Relaxed structures from a DFT study of one Ar atom in porous organosilicate glass (SiCOH) with two methyl groups to three Si (modelled as Si27C18O45H54)

They can include metastable forms, forms that only their symmetry keeps from distorting, and reference structures, such as a clean host or a free molecule. Many lattices were held, and may come from another functional. Learned potentials proposed many of the starting structures, and made any amorphous part.

A cell of the film with one added Ar (1 Ar, 18 C, 54 H, 45 O and 27 Si atoms), relaxed in r2SCAN+rVV10:
145
Lattice="12.8993 0.5674 -0.1927 0.5635 13.8189 0.6323 -0.2116 0.6282 13.1266" pbc="T T T"
O 0.851 2.954 0.486
H 3.858 0.43 0.614
O 10.162 6.682 0.564
C 7.669 2.109 0.724
O 1.115 12.302 0.813
H 6.668 2.528 0.852
Si 8.193 14.164 0.851
O 7 10.719 1.018
O 9.658 13.48 1.065
O 1.955 6.165 1.223
O 0.818 0.635 1.71
H 8.211 2.225 1.668
O 11.035 11.331 1.678
O 7.108 13.301 1.709
Ar 4.353 3.952 1.83
Si 0.518 2.206 1.871
H 4.337 11.848 1.927
O 12.404 6.662 1.962
O 11.868 3.057 2.083
Si 10.778 6.626 2.069
Si 10.675 12.85 2.146
Si 6.764 11.785 2.219
O 12.033 13.713 2.188
H 0.898 8.858 2.344
Si 0.748 12.956 2.255
Si 1.046 6.439 2.543
O 10.375 5.178 2.72
H 10.506 8.96 2.785
C 5.018 11.709 2.774
O 1.462 2.803 3.053
H 9.025 8.033 3.054
C 10.118 7.989 3.106
C 1.217 8.167 3.132
H 4.799 10.737 3.226
Si 11.191 3.914 3.293
H 2.251 8.4 3.401
O 7.795 11.397 3.422
H 2.438 11.634 3.45
H 4.812 12.486 3.518
H 7.21 2.704 3.606
H 0.823 10.938 3.616
C 1.383 11.878 3.597
O 10.012 12.837 3.618
O 1.533 5.393 3.698
H 5.626 2.04 4.033
H 0.591 8.343 4.013
O 10.177 2.979 4.122
Si 1.129 3.914 4.201
H 10.399 7.835 4.153
O 12.413 4.411 4.263
C 6.596 2.35 4.437
Si 8.757 12.198 4.461
H 12.594 1.191 4.646
H 1.273 12.356 4.574
H 11.889 13.835 4.867
H 2.39 0.581 5.079
H 6.422 3.199 5.107
O 7.885 13.414 5.093
Si 7.401 0.961 5.337
H 9.98 10.254 5.309
Si 10.386 1.956 5.386
O 1.932 3.579 5.547
C 12.244 14.524 5.637
O 8.963 1.254 5.668
H 3.905 1.109 5.834
C 9.409 11.074 5.756
C 2.846 0.906 6.02
H 8.598 10.643 6.35
H 10.071 11.621 6.434
H 12.514 13.951 6.53
Si 2 2.398 6.682
O 10.774 2.835 6.693
O 6.656 0.707 6.757
H 12.264 5.536 6.815
O 0.479 2.029 7.111
H 3.352 13.897 7.367
Si 12.05 3.236 7.612
C 12.182 5.062 7.798
H 8.004 3.341 7.907
O 2.766 3.028 7.965
Si 6.595 1.343 8.25
H 11.301 5.474 8.3
O 5.187 2.13 8.403
H 11.882 12.453 8.481
H 8.953 2.007 8.562
C 7.979 2.501 8.61
H 0.163 4.763 8.583
O 11.828 2.496 9.047
Si 3.824 2.629 9.128
H 10.257 12.427 9.199
C 11.289 12.759 9.349
H 11.297 13.854 9.391
H 7.852 2.906 9.62
H 4.482 4.942 9.575
O 7.193 13.904 9.914
O 3.208 1.391 9.991
C 4.147 4.099 10.187
H 9.486 5.835 10.235
Si 12.055 2.664 10.639
H 3.243 4.406 10.722
O 12.21 10.421 10.729
H 4.928 3.892 10.927
H 8.43 7.069 10.936
Si 11.992 12.039 10.88
O -0.009 3.486 11.064
H 3.567 7.414 11.098
H 9.794 3.454 11.184
C 9.113 6.251 11.177
H 7.392 9.119 11.17
O 0.081 0.898 11.392
H 9.93 1.696 11.36
O 0.53 12.133 11.447
C 10.447 2.648 11.53
O 11.264 8.077 11.502
Si 6.939 13.523 11.453
H 8.538 5.475 11.69
O 7.609 12.085 11.735
O 5.362 13.432 11.787
Si 12.252 9.295 11.895
H 5.83 9.511 11.896
O 1.218 5.6 12.032
Si 4.013 14.322 11.968
C 6.891 9.361 12.112
O 2.805 13.245 12.127
Si 10.496 6.836 12.233
C 3.525 7.263 12.181
O 10.979 12.257 12.156
Si 0.129 4.453 12.349
O 0.855 8.204 12.305
H 4.181 6.425 12.434
Si 1.214 13.256 12.381
O 7.612 14.671 12.395
O 11.58 5.649 12.494
H 10.584 2.76 12.613
H 4.438 2.265 12.724
Si 1.808 6.954 12.734
H 3.917 8.161 12.666
C 3.561 1.613 12.802
H 6.993 8.506 12.787
Si 7.619 10.881 12.83
H 2.676 2.255 12.863
H 7.988 3.325 13.095
O 9.17 10.618 13.24
O 11.725 10 13.277
Si 10.654 11.223 13.371

A cell of the film with one added Ar (1 Ar, 18 C, 54 H, 45 O and 27 Si atoms), relaxed in r2SCAN+rVV10:
145
Lattice="12.8993 0.5674 -0.1927 0.5635 13.8189 0.6323 -0.2116 0.6282 13.1266" pbc="T T T"
H 8.184 2.727 0.046
Si 7.606 0.365 0.222
O 0.832 2.921 0.468
H 3.85 0.451 0.632
O 10.153 6.678 0.591
C 7.631 2.117 0.768
O 1.09 12.311 0.817
H 6.627 2.536 0.882
O 7.01 10.712 1.026
O 9.638 13.507 1.066
O 1.955 6.108 1.261
O 0.806 0.626 1.737
H 8.146 2.204 1.731
O 10.993 11.343 1.687
O 7.082 13.302 1.687
Si 0.509 2.201 1.87
H 4.314 11.833 1.862
O 12.396 6.65 1.985
O 11.858 3.054 2.081
Si 10.77 6.614 2.096
Si 6.736 11.791 2.207
Si 10.645 12.866 2.152
O 12.011 13.716 2.202
H 0.917 8.839 2.321
Si 0.726 12.952 2.266
Si 1.04 6.421 2.569
O 10.364 5.165 2.743
C 4.978 11.705 2.724
H 10.482 8.951 2.795
O 1.457 2.821 3.035
H 9.023 8.005 3.116
C 10.116 7.977 3.137
C 1.222 8.159 3.124
H 4.759 10.733 3.178
Si 11.181 3.894 3.301
H 2.256 8.387 3.399
O 7.742 11.43 3.439
H 2.398 11.573 3.418
H 4.75 12.483 3.46
H 0.765 10.934 3.628
C 1.357 11.854 3.594
O 9.97 12.859 3.619
H 7.272 2.838 3.7
O 1.508 5.395 3.748
H 0.59 8.358 3.996
H 5.655 2.232 4.103
O 10.171 2.946 4.119
Si 1.117 3.901 4.213
H 10.429 7.841 4.178
O 12.402 4.379 4.278
C 6.642 2.471 4.514
Si 8.697 12.258 4.463
H 12.588 1.159 4.631
H 1.29 12.334 4.574
H 11.883 13.793 4.881
O 7.823 13.501 5.043
H 2.389 0.539 5.108
H 6.515 3.292 5.228
Si 7.388 1.007 5.344
Si 10.385 1.925 5.385
H 9.896 10.335 5.391
O 1.924 3.542 5.549
C 12.243 14.493 5.638
O 8.964 1.221 5.676
C 9.323 11.171 5.803
H 3.904 1.085 5.851
C 2.846 0.878 6.045
Ar 8.906 5.628 5.96
H 8.501 10.764 6.399
H 9.979 11.737 6.473
H 12.525 13.933 6.536
Si 1.992 2.372 6.691
O 10.771 2.808 6.689
O 6.641 0.723 6.759
H 12.218 5.512 6.791
O 0.472 1.999 7.121
H 3.36 13.876 7.399
Si 12.043 3.216 7.61
C 12.173 5.043 7.779
H 7.993 3.353 7.911
O 2.749 3.019 7.971
Si 6.583 1.358 8.254
H 11.307 5.455 8.309
O 5.179 2.154 8.409
H 0.172 4.752 8.533
H 11.888 12.414 8.488
H 8.947 2.015 8.551
C 7.973 2.51 8.61
O 11.81 2.489 9.05
Si 3.813 2.642 9.134
H 10.264 12.382 9.208
C 11.293 12.725 9.353
H 11.291 13.82 9.384
H 7.855 2.911 9.623
H 4.452 4.964 9.558
O 7.171 13.92 9.92
O 3.211 1.405 10.009
C 4.121 4.125 10.178
H 9.489 5.88 10.239
Si 12.037 2.671 10.64
H 3.211 4.432 10.704
O 12.243 10.416 10.768
H 4.9 3.934 10.924
Si 12.004 12.034 10.894
H 8.428 7.098 10.962
O -0.039 3.502 11.052
H 3.586 7.368 11.149
H 7.363 9.159 11.137
H 9.775 3.458 11.188
C 9.113 6.277 11.188
O 0.073 0.916 11.402
H 9.914 1.7 11.365
O 0.534 12.152 11.447
C 10.43 2.652 11.534
O 11.275 8.082 11.541
Si 6.931 13.549 11.464
H 8.538 5.488 11.684
O 7.037 0.892 11.761
O 7.614 12.12 11.754
O 5.356 13.447 11.811
Si 12.265 9.296 11.941
H 5.81 9.555 11.881
O 1.205 5.595 12.049
Si 4.009 14.342 11.99
C 6.872 9.392 12.086
C 3.529 7.231 12.233
O 10.989 12.259 12.168
O 2.8 13.268 12.152
Si 10.493 6.842 12.258
Si 0.111 4.448 12.351
O 0.864 8.198 12.373
Si 1.206 13.275 12.391
O 11.568 5.646 12.515
H 4.177 6.394 12.506
H 10.57 2.764 12.616
H 4.426 2.292 12.745
H 3.92 8.134 12.712
H 6.971 8.527 12.749
C 3.553 1.636 12.821
Si 1.806 6.931 12.775
Si 7.617 10.895 12.825
H 2.663 2.271 12.88
O 9.169 10.612 13.221
O 11.725 10.011 13.312
Si 10.646 11.229 13.381

A cell of the film with one added Ar (1 Ar, 18 C, 54 H, 45 O and 27 Si atoms), relaxed in r2SCAN+rVV10:
145
Lattice="12.8993 0.5674 -0.1927 0.5635 13.8189 0.6323 -0.2116 0.6282 13.1266" pbc="T T T"
H 8.177 2.733 0.013
Si 7.613 0.368 0.191
O 0.855 2.922 0.451
H 3.851 0.45 0.603
O 10.174 6.687 0.588
C 7.621 2.122 0.731
H 6.613 2.534 0.832
O 1.104 12.312 0.792
O 7.032 10.707 1.007
O 9.649 13.523 1.039
O 1.965 6.091 1.245
O 0.821 0.625 1.716
H 8.125 2.216 1.698
O 10.994 11.351 1.663
O 7.094 13.3 1.658
H 4.33 11.825 1.833
Si 0.529 2.2 1.852
O 12.413 6.677 1.99
O 11.879 3.058 2.063
Si 10.788 6.626 2.095
Si 10.653 12.877 2.125
Si 6.751 11.79 2.183
Si 0.738 12.953 2.241
O 12.023 13.719 2.173
H 0.983 8.838 2.308
Si 1.066 6.42 2.56
O 10.392 5.172 2.737
C 4.992 11.7 2.696
H 10.426 8.961 2.765
O 1.479 2.815 3.018
H 9.018 7.961 3.141
C 10.112 7.98 3.132
C 1.284 8.155 3.109
H 4.775 10.729 3.151
Si 11.203 3.895 3.287
H 2.325 8.365 3.372
O 7.754 11.438 3.42
H 2.405 11.568 3.395
H 4.761 12.48 3.429
H 0.77 10.933 3.601
C 1.364 11.852 3.569
O 9.978 12.874 3.592
H 7.273 2.849 3.687
O 1.53 5.387 3.735
H 0.665 8.369 3.987
H 5.659 2.244 4.099
O 10.188 2.947 4.1
Si 1.141 3.892 4.198
H 10.458 7.874 4.166
O 12.427 4.369 4.266
Si 8.709 12.272 4.44
C 6.648 2.481 4.505
H 1.296 12.332 4.549
H 12.601 1.156 4.629
H 11.894 13.797 4.867
O 7.832 13.513 5.02
H 2.388 0.517 5.108
H 6.525 3.3 5.222
Si 7.397 1.015 5.327
Si 10.397 1.93 5.37
H 9.933 10.367 5.377
O 1.95 3.529 5.532
C 12.252 14.493 5.629
O 8.973 1.23 5.66
H 3.908 1.054 5.847
C 9.34 11.193 5.783
C 2.849 0.859 6.042
H 8.519 10.771 6.37
H 9.978 11.77 6.461
H 12.525 13.929 6.526
O 6.649 0.726 6.742
Si 2.011 2.365 6.681
O 10.787 2.817 6.669
H 12.261 5.519 6.789
O 0.489 2.01 7.119
H 3.354 13.862 7.403
Si 12.053 3.223 7.598
C 12.178 5.05 7.774
H 8.14 3.253 7.871
O 2.783 3.011 7.952
Si 6.607 1.352 8.241
Ar 6.907 6.034 8.167
H 11.289 5.46 8.267
O 5.234 2.2 8.403
H 11.886 12.383 8.462
H 8.986 1.896 8.608
C 8.041 2.447 8.605
H 0.152 4.761 8.564
O 11.813 2.493 9.036
Si 3.846 2.642 9.119
H 10.266 12.368 9.191
C 11.298 12.707 9.327
H 11.303 13.802 9.345
H 7.908 2.9 9.594
H 4.373 4.985 9.578
O 7.147 13.906 9.898
O 3.263 1.378 9.97
C 4.103 4.117 10.188
H 9.512 5.868 10.245
Si 12.044 2.673 10.625
H 3.192 4.366 10.741
O 12.262 10.412 10.755
H 4.91 3.953 10.91
H 8.457 7.102 10.945
Si 12.013 12.029 10.872
O -0.036 3.506 11.039
H 3.605 7.358 11.139
H 7.373 9.149 11.118
H 9.783 3.453 11.181
C 9.133 6.278 11.187
O 0.088 0.922 11.381
H 9.926 1.696 11.359
O 0.537 12.16 11.42
Si 6.937 13.535 11.445
C 10.44 2.65 11.525
O 11.297 8.081 11.537
O 7.046 0.886 11.729
H 8.547 5.501 11.687
O 7.634 12.111 11.731
O 5.369 13.418 11.816
Si 12.286 9.297 11.932
H 5.822 9.551 11.862
O 1.213 5.598 12.026
Si 4.027 14.327 11.964
C 6.883 9.386 12.067
O 10.997 12.256 12.145
O 2.807 13.263 12.117
C 3.546 7.222 12.222
Si 0.123 4.45 12.339
Si 10.512 6.845 12.258
O 0.885 8.201 12.366
Si 1.216 13.277 12.365
O 11.584 5.648 12.518
H 4.191 6.382 12.496
H 10.583 2.762 12.607
H 4.427 2.291 12.715
H 3.939 8.123 12.702
H 6.979 8.521 12.73
C 3.556 1.63 12.789
H 2.663 2.261 12.842
Si 1.821 6.926 12.761
Si 7.634 10.886 12.804
O 9.186 10.6 13.196
O 11.746 10.018 13.3
Si 10.658 11.229 13.361

A cell of the film (18 C, 54 H, 45 O and 27 Si atoms), relaxed in r2SCAN+rVV10:
144
Lattice="12.5733 0.129 0.0919 0.1428 13.7754 0.4231 0.101 0.4051 12.913" pbc="T T T"
Si 7.796 1.099 0.328
C 9.551 1.621 0.314
O 2.635 4.592 0.281
O 0.181 2.266 0.523
H 9.815 5.593 0.626
Si 1.88 5.935 0.759
O 0.484 8.841 0.764
O 6.87 2.303 0.926
O 0.292 5.609 0.966
H 9.926 1.797 1.326
Si 5.312 2.517 1.326
H 10.346 4.055 1.329
O 2.857 10.621 1.313
Si 11.524 8.749 1.351
O 6.179 11.448 1.35
C 10.156 5.108 1.547
O 2.236 1.15 1.673
Si 10.107 11.383 1.745
O 7.744 13.571 1.692
Si 0.755 1.733 1.929
H 5.463 4.88 1.999
O 4.816 1.144 2.067
O 10.975 10.064 2.088
Si 11.68 5.926 2.161
H 3.66 6.849 2.199
H 9.348 5.166 2.282
C 2.601 6.601 2.317
O 8.616 11.181 2.319
Si 7.293 12.15 2.316
O 11.437 7.523 2.392
O 10.816 12.657 2.417
Si 3.427 0.487 2.547
C 5.118 3.95 2.461
O 12.409 0.702 2.644
H 2.067 7.515 2.6
H 4.062 4.075 2.72
O 3.64 12.673 2.75
Si 3.005 11.178 2.821
O 0.826 2.954 2.99
H 8.08 2.847 3.051
H 2.506 5.887 3.141
H 5.034 9.897 3.342
H 5.681 3.797 3.386
O 1.513 11.258 3.474
O 12.166 5.34 3.606
Si 11.41 13.502 3.644
C 4.062 10.048 3.817
O 10.076 0.59 3.889
H 3.577 9.072 3.919
O 3.167 0.806 4.112
C 8.149 2.655 4.126
O 10.959 3.069 4.092
Si 12.388 3.822 4.111
C 6.756 12.342 4.061
H 5.836 12.919 4.161
H 7.371 1.927 4.382
H 6.619 11.372 4.548
Si 9.809 2.033 4.59
H 7.556 12.872 4.592
H 7.93 3.588 4.655
H 4.229 10.448 4.823
O 12.05 12.541 4.772
Si 0.882 11.625 4.931
Si 2.556 0.241 5.513
O 0.45 3.704 5.5
H 12.478 9.568 5.505
O 1.938 12.604 5.693
C 0.569 10.128 5.944
O 1.463 1.314 6.041
O 9.929 1.86 6.195
H 1.501 9.599 6.167
H 4.901 13.217 6.619
Si 0.869 2.67 6.698
H 4.36 0.938 7.044
H 12.669 10.521 6.988
H 10.251 4.843 7.096
H 9.062 12.995 7.115
C 4.09 13.764 7.113
H 3.029 3.681 7.267
O 12.102 2.411 7.62
Si 10.473 2.454 7.61
H 10.726 12.679 7.599
C 2.096 3.478 7.802
H 8.779 4.214 7.86
C 9.873 4.173 7.876
C 9.688 12.668 7.95
H 3.778 13.182 7.982
H 1.715 4.434 8.177
H 9.422 11.636 8.198
H 2.33 2.851 8.67
O 9.935 1.466 8.772
H 10.21 4.562 8.842
H 0.427 13.601 9.082
H 10.53 7.984 9.219
H 1.604 12.27 9.174
H 2.136 13.955 9.342
Si 9.457 13.753 9.418
C 1.335 13.249 9.586
H 5.035 1.53 9.684
O 7.878 13.89 9.774
H 12.513 3.667 9.895
H 4.497 4.162 9.94
H 4.739 13.586 10.037
C 5.06 0.583 10.233
H 3.319 5.465 10.182
C 10.277 7.83 10.272
H 9.192 7.92 10.379
H 10.564 6.81 10.543
C 4.085 4.859 10.676
O 10.243 13.157 10.711
H 11.134 3.137 10.862
C 12.128 3.589 10.915
O 10.715 10.566 10.928
H 4.891 5.529 10.992
H 4.451 0.701 11.136
O 0.194 8.753 11.124
Si 6.928 13.898 11.097
H 12.036 4.599 11.332
Si 11.139 9.044 11.335
Si 1.091 13.185 11.408
O 0.583 0.88 11.54
H 6.953 9.345 11.495
O 2.231 2.929 11.623
Si 10.877 12.019 11.637
O 7.396 1.189 11.732
O 6.996 12.409 11.755
Si 0.69 2.461 11.867
O 2.407 10.006 11.889
O 12.45 12.296 11.891
Si 3.385 3.96 12.119
O 4.676 11.29 12.241
O 2.423 12.638 12.166
Si 1.337 8.867 12.276
O 2.096 7.447 12.466
C 7.023 9.692 12.53
Si 3.119 11.259 12.641
H 9.772 2.951 12.657
Si 6.233 11.342 12.708
H 10.284 1.257 12.769
H 8.082 9.736 12.807
O 4.553 3.128 12.876
O 10.754 8.823 12.92
O 10.117 12.015 13.061
H 6.537 8.949 13.17

A cell of the film with one added Ar (1 Ar, 18 C, 54 H, 45 O and 27 Si atoms), relaxed in r2SCAN+rVV10:
145
Lattice="12.5733 0.129 0.0919 0.1428 13.7754 0.4231 0.101 0.4051 12.913" pbc="T T T"
Si 7.801 1.095 0.334
C 9.561 1.604 0.333
O 2.634 4.591 0.288
O 0.178 2.265 0.523
H 9.814 5.598 0.624
Si 1.878 5.935 0.76
O 0.483 8.839 0.764
O 6.875 2.301 0.928
O 0.291 5.608 0.967
H 9.928 1.779 1.349
Si 5.316 2.521 1.321
H 10.339 4.056 1.323
O 2.858 10.622 1.312
Si 11.523 8.748 1.351
O 6.178 11.442 1.351
C 10.153 5.11 1.545
O 2.235 1.152 1.671
Si 10.106 11.382 1.747
O 7.738 13.566 1.694
Si 0.753 1.733 1.929
H 5.473 4.884 1.992
O 4.814 1.149 2.061
O 10.975 10.063 2.089
Si 11.677 5.925 2.161
H 3.66 6.854 2.194
H 9.343 5.169 2.278
C 2.601 6.605 2.316
O 8.615 11.178 2.319
Si 7.29 12.144 2.316
O 11.435 7.522 2.393
O 10.814 12.655 2.422
Si 3.427 0.49 2.544
C 5.126 3.955 2.455
O 12.409 0.7 2.644
H 2.067 7.519 2.599
H 4.07 4.084 2.714
O 3.642 12.676 2.746
Si 3.006 11.181 2.819
O 0.823 2.953 2.99
H 8.078 2.845 3.056
H 2.509 5.892 3.142
H 5.035 9.9 3.341
H 5.689 3.802 3.38
O 1.514 11.263 3.472
O 12.162 5.339 3.606
Si 11.41 13.501 3.647
C 4.062 10.051 3.816
O 10.076 0.588 3.894
H 3.576 9.075 3.917
O 3.169 0.809 4.109
C 8.147 2.652 4.13
O 10.957 3.069 4.093
Si 12.386 3.822 4.111
C 6.754 12.337 4.063
H 5.834 12.914 4.163
H 7.37 1.924 4.387
Si 9.808 2.032 4.593
H 6.619 11.368 4.551
H 7.554 12.869 4.592
H 7.928 3.586 4.66
H 4.228 10.451 4.822
O 12.052 12.54 4.775
Si 0.885 11.627 4.931
Si 2.559 0.245 5.511
O 0.45 3.705 5.5
H 12.485 9.569 5.504
O 1.943 12.607 5.691
C 0.577 10.129 5.943
O 1.463 1.316 6.039
O 9.93 1.86 6.198
H 1.509 9.6 6.164
H 4.903 13.222 6.618
Si 0.87 2.671 6.697
H 4.363 0.944 7.041
H 12.677 10.52 6.987
H 10.252 4.842 7.085
H 9.064 13 7.114
C 4.093 13.77 7.111
H 3.031 3.681 7.264
O 12.104 2.411 7.62
Si 10.475 2.456 7.612
H 10.728 12.684 7.6
C 2.098 3.479 7.8
H 8.785 4.22 7.865
C 9.879 4.178 7.873
C 9.689 12.673 7.95
H 3.781 13.189 7.981
H 1.718 4.435 8.175
H 9.423 11.64 8.196
H 2.332 2.853 8.668
O 9.935 1.47 8.775
H 10.223 4.572 8.834
H 0.425 13.603 9.081
H 10.528 7.983 9.22
H 1.599 12.271 9.172
H 2.135 13.954 9.34
Si 9.458 13.756 9.418
C 1.332 13.25 9.584
H 5.042 1.541 9.694
O 7.878 13.892 9.776
H 12.509 3.671 9.897
H 4.496 4.186 9.941
H 4.742 13.598 10.041
C 5.065 0.592 10.24
H 3.29 5.464 10.182
C 10.275 7.828 10.273
H 9.19 7.915 10.38
H 10.563 6.807 10.544
C 4.069 4.874 10.676
O 10.243 13.157 10.711
H 11.132 3.132 10.862
C 12.124 3.588 10.917
O 10.712 10.565 10.93
H 4.859 5.563 10.993
H 4.455 0.709 11.143
Ar 7.946 4.681 11.116
O 0.192 8.753 11.125
Si 6.932 13.901 11.101
H 12.027 4.597 11.337
Si 11.137 9.043 11.337
Si 1.089 13.185 11.406
O 0.584 0.881 11.54
H 6.947 9.343 11.49
O 2.231 2.929 11.627
Si 10.876 12.019 11.638
O 7.408 1.191 11.734
O 6.995 12.412 11.759
Si 0.689 2.462 11.867
O 2.406 10.004 11.89
O 12.449 12.296 11.89
Si 3.384 3.964 12.12
O 4.674 11.291 12.238
O 2.422 12.636 12.163
Si 1.335 8.865 12.276
O 2.093 7.445 12.466
C 7.018 9.689 12.526
Si 3.118 11.258 12.64
H 9.8 2.931 12.675
Si 6.231 11.341 12.707
H 10.29 1.232 12.797
H 8.076 9.731 12.803
O 4.561 3.137 12.869
O 10.752 8.822 12.922
O 10.118 12.016 13.063
H 6.53 8.947 13.166

A cell of the film with one added Ar (1 Ar, 18 C, 54 H, 45 O and 27 Si atoms), relaxed in r2SCAN+rVV10:
145
Lattice="12.5733 0.129 0.0919 0.1428 13.7754 0.4231 0.101 0.4051 12.913" pbc="T T T"
Si 7.787 1.098 0.345
C 9.547 1.608 0.325
O 2.645 4.596 0.274
O 0.185 2.268 0.529
H 9.797 5.586 0.65
Si 1.884 5.937 0.747
O 0.473 8.832 0.755
O 6.871 2.304 0.955
O 0.301 5.6 0.97
H 9.925 1.786 1.336
Si 5.31 2.51 1.346
H 10.382 4.041 1.295
Si 11.515 8.735 1.344
O 2.847 10.608 1.317
O 6.184 11.424 1.35
C 10.169 5.082 1.55
O 2.239 1.143 1.674
Si 10.109 11.377 1.747
O 7.727 13.564 1.698
Si 0.759 1.728 1.933
H 5.465 4.867 2.044
O 4.816 1.13 2.077
O 10.964 10.048 2.085
Si 11.686 5.913 2.161
H 3.673 6.88 2.156
H 9.372 5.095 2.3
C 2.617 6.623 2.291
O 8.62 11.184 2.326
Si 7.287 12.138 2.318
O 11.434 7.509 2.386
O 10.828 12.643 2.421
C 5.103 3.935 2.49
Si 3.424 0.474 2.551
O 12.413 0.695 2.644
H 2.079 7.536 2.569
H 4.043 4.065 2.728
Si 3.003 11.164 2.826
O 3.636 12.66 2.75
Ar 7.969 7.951 2.866
O 0.832 2.946 2.998
H 8.063 2.828 3.076
H 2.539 5.919 3.125
H 5.038 9.885 3.326
H 5.645 3.768 3.424
O 1.516 11.242 3.489
O 12.173 5.333 3.609
Si 11.415 13.495 3.646
C 4.07 10.036 3.813
O 10.077 0.584 3.884
H 3.587 9.059 3.922
O 3.158 0.791 4.115
O 10.961 3.064 4.089
Si 12.391 3.815 4.114
C 6.745 12.315 4.064
C 8.151 2.648 4.151
H 5.797 12.846 4.165
H 7.375 1.926 4.431
Si 9.816 2.023 4.594
H 6.658 11.342 4.554
H 7.519 12.885 4.592
H 7.946 3.588 4.674
H 4.248 10.437 4.816
O 12.055 12.539 4.78
Si 0.882 11.616 4.944
Si 2.552 0.231 5.521
O 0.447 3.695 5.506
H 12.464 9.565 5.516
O 1.94 12.59 5.708
O 1.456 1.304 6.046
C 0.559 10.121 5.956
O 9.955 1.841 6.196
H 1.487 9.586 6.179
H 4.9 13.214 6.624
Si 0.872 2.664 6.704
H 4.362 0.942 7.039
H 12.66 10.515 6.999
H 10.253 4.83 7.08
H 9.013 13.001 7.126
C 4.091 13.765 7.117
H 3.041 3.669 7.255
Si 10.48 2.447 7.613
O 12.11 2.413 7.638
H 10.678 12.662 7.596
C 2.11 3.471 7.797
H 8.777 4.203 7.838
C 9.871 4.166 7.862
C 9.644 12.668 7.956
H 3.783 13.19 7.992
H 1.735 4.429 8.171
H 9.365 11.639 8.209
H 2.346 2.846 8.665
O 9.934 1.463 8.774
H 10.199 4.563 8.828
H 0.448 13.61 9.081
H 10.507 8.002 9.206
H 1.624 12.279 9.181
Si 9.438 13.759 9.424
H 2.154 13.963 9.359
C 1.35 13.257 9.592
H 5.021 1.554 9.697
O 7.862 13.916 9.787
H 12.517 3.664 9.899
H 4.507 4.13 9.943
H 4.728 13.611 10.039
C 5.045 0.604 10.242
H 3.348 5.451 10.181
C 10.261 7.837 10.26
H 9.177 7.926 10.375
H 10.551 6.815 10.52
C 4.106 4.836 10.676
O 10.222 13.156 10.715
H 11.139 3.148 10.876
C 12.137 3.594 10.922
O 10.7 10.566 10.931
H 4.921 5.496 10.99
H 4.431 0.716 11.142
O 0.182 8.757 11.114
Si 6.911 13.918 11.108
H 12.054 4.606 11.335
Si 11.127 9.044 11.33
H 6.946 9.379 11.439
Si 1.087 13.187 11.411
O 0.578 0.881 11.547
O 2.238 2.921 11.631
Si 10.867 12.021 11.636
O 7.379 1.204 11.748
O 6.978 12.427 11.76
Si 0.695 2.461 11.873
O 2.398 10.004 11.887
O 12.441 12.299 11.879
Si 3.395 3.952 12.123
O 4.666 11.289 12.246
O 2.413 12.634 12.178
Si 1.326 8.864 12.265
O 2.081 7.442 12.446
C 7.024 9.7 12.483
Si 3.109 11.253 12.647
H 9.769 2.936 12.665
Si 6.227 11.342 12.701
H 10.274 1.24 12.78
H 8.084 9.742 12.751
O 4.556 3.123 12.893
O 10.743 8.81 12.914
H 6.548 8.938 13.108
O 10.116 12.015 13.065
